Relaxed structures: R-3m KBiS2(10-14) on Fd-3m Si(100)

2 cells of KBiS2(10-14) on 5 of Si(100), with [1-210] along [01-3]; the film is strained by +4.5% and −1.9% in the plane and −0.1% along its normal. The learned potential PET-MAD placed the film on the substrate, for up to three pairs of terminations. DFT then relaxed up to 6 Å on each side of the interface, with the rest of the substrate held and the rest of the film rigid, and the same atoms of each slab alone.

The interface (14 Bi, 10 H, 14 K, 28 S and 85 Si atoms), relaxed in r2SCAN+rVV10:
151
Lattice="3.8403 7.6806 0 -7.6806 3.8403 0 0 0 57.6" pbc="T T F"
H -1.918 1.659 6.926
H -5.758 5.5 6.926
H -1.918 5.5 6.926
H 1.923 5.5 6.926
H -1.918 9.34 6.926
H -5.766 3.691 8.076
H -1.926 3.691 8.076
H -5.766 7.531 8.076
H -1.926 7.531 8.076
H 1.915 7.531 8.076
Si -1.92 2.223 8.3
Si -5.761 6.063 8.3
Si -1.92 6.063 8.3
Si 1.92 6.063 8.3
Si -1.92 9.904 8.3
Si -0.001 1.895 9.591
Si -3.842 5.736 9.591
Si -0.001 5.736 9.591
Si -3.842 9.576 9.591
Si -0.001 9.576 9.591
Si -3.84 3.818 10.948
Si 0 3.818 10.948
Si -3.84 7.658 10.948
Si 0 7.658 10.948
Si -3.84 11.498 10.948
Si -5.761 3.842 12.304
Si -1.921 3.842 12.304
Si 1.92 3.842 12.304
Si -1.921 7.683 12.304
Si 1.92 7.683 12.304
Si -1.92 1.92 13.658
Si -5.76 5.76 13.658
Si -1.92 5.76 13.658
Si 1.92 5.76 13.658
Si -1.92 9.601 13.658
Si -3.84 1.92 15.016
Si 0 1.92 15.016
Si -3.84 5.76 15.016
Si 0 5.76 15.016
Si -3.84 9.601 15.016
Si 0 0 16.374
Si -3.84 3.84 16.374
Si 0 3.84 16.374
Si -3.84 7.681 16.374
Si 0 7.681 16.374
Si -5.76 3.84 17.732
Si -1.92 3.84 17.732
Si 1.92 3.84 17.732
Si -1.92 7.681 17.732
Si 1.92 7.681 17.732
Si -1.92 1.92 19.089
Si -5.76 5.76 19.089
Si -1.92 5.76 19.089
Si 1.92 5.76 19.089
Si -1.92 9.601 19.089
Si -3.84 1.92 20.447
Si 0 1.92 20.447
Si -3.84 5.76 20.447
Si 0 5.76 20.447
Si -3.84 9.601 20.447
Si 0 0 21.805
Si -3.84 3.84 21.805
Si 0 3.84 21.805
Si -3.84 7.681 21.805
Si 0 7.681 21.805
Si -5.76 3.84 23.163
Si -1.92 3.84 23.163
Si 1.92 3.84 23.163
Si -1.92 7.681 23.163
Si 1.92 7.681 23.163
Si -1.92 1.92 24.52
Si -5.76 5.76 24.52
Si -1.92 5.76 24.52
Si 1.92 5.76 24.52
Si -1.92 9.601 24.52
Si -0.006 5.849 25.838
Si -3.858 1.947 25.948
Si 0.012 1.955 25.865
Si -3.855 5.694 25.867
Si -3.828 9.566 25.886
Si -0.003 3.95 27.136
Si -7.646 3.853 27.191
Si -3.858 7.581 27.205
Si -0.04 7.689 27.31
Si -3.927 3.869 27.366
Si -1.884 3.924 28.52
Si 1.894 3.894 28.532
Si 1.976 7.62 28.541
Si -2.008 7.634 28.651
Si -5.887 3.905 28.805
Si -1.407 1.937 29.629
Si 0.95 2.137 29.813
Si 2.552 5.742 29.856
Si -1.737 5.718 30.04
Si -2.492 9.539 29.958
S -3.058 5.29 31.649
Bi 0.524 5.759 31.686
S -1.313 9.161 31.739
S 0.713 3.028 31.891
Bi -2.131 2.289 32.202
K -4.036 8.114 32.74
K -5.772 4.253 32.759
S 2.671 7.629 32.777
S -1.879 2.656 35.547
K -3.101 5.572 35.54
S -0.05 6.363 35.549
Bi 2.672 7.645 35.612
K -1.148 9.341 35.559
Bi 0.64 3.859 35.776
S -6.185 4.628 35.785
S -4.247 8.595 35.775
S 0.729 3.701 38.434
S 2.649 7.541 38.434
K -2.357 2.841 38.575
Bi -6.197 4.761 38.576
K -0.437 6.681 38.575
Bi -4.277 8.602 38.576
S -3.522 5.823 38.717
S -1.602 9.664 38.717
S -6.22 4.775 41.419
S -4.299 8.615 41.419
K 0.295 3.915 41.56
Bi -3.544 5.835 41.561
K 2.216 7.755 41.56
Bi -1.624 9.676 41.561
S -2.79 3.057 41.702
S -0.87 6.897 41.702
S -3.567 5.849 44.404
S -1.647 9.689 44.404
Bi -2.812 3.069 44.546
K -6.653 4.989 44.545
Bi -0.892 6.91 44.546
K -4.733 8.829 44.545
S -0.138 4.131 44.687
S 1.783 7.971 44.687
S -2.865 3.096 47.439
S -0.945 6.936 47.439
K -3.999 6.065 47.526
K -2.079 9.905 47.526
Bi -0.268 4.195 47.663
Bi 1.652 8.035 47.663
S 0.593 1.368 47.773
S 2.513 5.208 47.773
S -0.257 4.183 50.327
S 1.664 8.023 50.327
Bi 0.667 1.342 50.368
Bi 2.587 5.182 50.368
S -4.499 6.306 50.567
S -2.579 10.146 50.567
K -3.301 3.31 50.674
K -1.381 7.15 50.674

The strained slab of R-3m KBiS2(10-14) alone (14 Bi, 14 K and 28 S atoms), relaxed in r2SCAN+rVV10:
56
Lattice="3.8403 7.6806 0 -7.6806 3.8403 0 0 0 32" pbc="T T F"
K -5.815 4.694 6.907
K -3.902 8.538 6.904
S -2.734 5.534 7.012
S -0.812 9.362 7.014
Bi -2.205 2.554 7.214
Bi -0.292 6.402 7.212
S 0.743 3.828 7.256
S 2.67 7.675 7.258
S -2.058 2.708 9.818
S -0.138 6.546 9.818
Bi 0.719 3.754 9.944
Bi 2.642 7.593 9.949
K -3.218 5.706 10.05
S -6.285 4.844 10.143
S -4.364 8.688 10.141
K -1.297 9.543 10.051
S 0.587 3.817 12.885
S 2.508 7.657 12.885
K -2.498 2.957 13.026
Bi -6.338 4.877 13.027
K -0.578 6.797 13.026
Bi -4.418 8.718 13.027
S -3.663 5.939 13.168
S -1.743 9.78 13.168
S -6.361 4.891 15.87
S -4.441 8.731 15.87
K 0.154 4.031 16.011
Bi -3.686 5.951 16.012
K 2.074 7.871 16.011
Bi -1.766 9.792 16.012
S -2.931 3.173 16.153
S -1.011 7.013 16.153
S -3.709 5.965 18.855
S -1.789 9.805 18.855
Bi -2.954 3.185 18.997
K -6.794 5.105 18.996
Bi -1.034 7.026 18.997
K -4.874 8.945 18.996
S -0.279 4.247 19.138
S 1.641 8.087 19.138
S -3.006 3.212 21.89
S -1.086 7.052 21.89
K -4.141 6.181 21.977
K -2.221 10.021 21.977
Bi -0.409 4.311 22.113
Bi 1.511 8.151 22.113
S 0.451 1.484 22.224
S 2.371 5.324 22.224
Bi 0.525 1.458 24.819
S -0.398 4.299 24.778
Bi 2.446 5.298 24.819
S 1.522 8.139 24.778
S -4.64 6.422 25.018
S -2.72 10.262 25.018
K -3.443 3.426 25.125
K -1.523 7.266 25.125
